Relaxed crystal structures

PmPaO4 (I41/amd), relaxed in r2SCAN:
{"group": "I4_1/amd", "origin": 2, "cell": {"a": 5.464, "c": 10.816}, "sites": [["Pm", "4a", 0, 0.75, 0.125], ["Pa", "4b", 0, 0.25, 0.375], ["O", "16f", 0.2676, 0, 0]]}

Pm6O8(O2) (C2/m), relaxed in r2SCAN:
{"group": "C2/m", "cell": {"a": 14.881, "b": 3.651, "c": 8.978, "beta": 100.48}, "sites": [["Pm", "4i", 0.6334, 0, 0.4838], ["Pm", "4i", 0.6976, 0, 0.1412], ["Pm", "4i", 0.9626, 0, 0.1942], ["O", "4i", 0.1236, 0, 0.2858], ["O", "4i", 0.8218, 0, 0.0294], ["O", "4i", 0.7974, 0, 0.3782], ["O", "4i", 0.4699, 0, 0.3474], ["O", "4i", 0.5481, 0, 0.9937]]}
